Relaxed crystal structures

ZrRuP (P-62m), relaxed in PBE:
{"group": "P-62m", "cell": {"a": 6.473, "c": 3.811}, "sites": [["Zr", "3f", 0.4157, 0, 0], ["Ru", "3g", 0.7555, 0, 0.5], ["P", "1a", 0, 0, 0], ["P", "2d", "1/3", "2/3", 0.5]]}

HfRuP (P-62m), relaxed in PBE:
{"group": "P-62m", "cell": {"a": 6.437, "c": 3.789}, "sites": [["Hf", "3f", 0.4159, 0, 0], ["Ru", "3g", 0.7541, 0, 0.5], ["P", "1a", 0, 0, 0], ["P", "2d", "1/3", "2/3", 0.5]]}

TiRuP (P-62m), relaxed in PBE:
{"group": "P-62m", "cell": {"a": 6.262, "c": 3.665}, "sites": [["Ti", "3f", 0.416, 0, 0], ["Ru", "3g", 0.7495, 0, 0.5], ["P", "1a", 0, 0, 0], ["P", "2d", "1/3", "2/3", 0.5]]}

ScRuP (P-62m), relaxed in PBE:
{"group": "P-62m", "cell": {"a": 6.555, "c": 3.639}, "sites": [["Sc", "3f", 0.4102, 0, 0], ["Ru", "3g", 0.7561, 0, 0.5], ["P", "1a", 0, 0, 0], ["P", "2d", "1/3", "2/3", 0.5]]}

Sc3Ru3PS2 (P-62m), relaxed in PBE:
{"group": "P-62m", "cell": {"a": 6.499, "c": 3.664}, "sites": [["Sc", "3f", 0.4121, 0, 0], ["Ru", "3g", 0.7577, 0, 0.5], ["P", "1a", 0, 0, 0], ["S", "2d", "1/3", "2/3", 0.5]]}

Hf3Ru3SiP2 (P-62m), relaxed in PBE:
{"group": "P-62m", "cell": {"a": 6.476, "c": 3.789}, "sites": [["Hf", "3f", 0.4228, 0, 0], ["Ru", "3g", 0.7525, 0, 0.5], ["Si", "1a", 0, 0, 0], ["P", "2d", "1/3", "2/3", 0.5]]}

Sc3Ru3BP2 (P-62m), relaxed in PBE:
{"group": "P-62m", "cell": {"a": 6.583, "c": 3.41}, "sites": [["Sc", "3f", 0.3944, 0, 0], ["Ru", "3g", 0.7619, 0, 0.5], ["B", "1a", 0, 0, 0], ["P", "2d", "1/3", "2/3", 0.5]]}

Sc3Ru3P2N (P-62m), relaxed in PBE:
{"group": "P-62m", "cell": {"a": 6.422, "c": 3.567}, "sites": [["Sc", "3f", 0.3874, 0, 0], ["Ru", "3g", 0.7626, 0, 0.5], ["N", "1a", 0, 0, 0], ["P", "2d", "1/3", "2/3", 0.5]]}

Zr3Ru3P2S (P-62m), relaxed in PBE:
{"group": "P-62m", "cell": {"a": 6.4, "c": 3.893}, "sites": [["Zr", "3f", 0.411, 0, 0], ["Ru", "3g", 0.7497, 0, 0.5], ["S", "1a", 0, 0, 0], ["P", "2d", "1/3", "2/3", 0.5]]}

Ti3Ru3SiP2 (P-62m), relaxed in PBE:
{"group": "P-62m", "cell": {"a": 6.287, "c": 3.688}, "sites": [["Ti", "3f", 0.4251, 0, 0], ["Ru", "3g", 0.7471, 0, 0.5], ["Si", "1a", 0, 0, 0], ["P", "2d", "1/3", "2/3", 0.5]]}
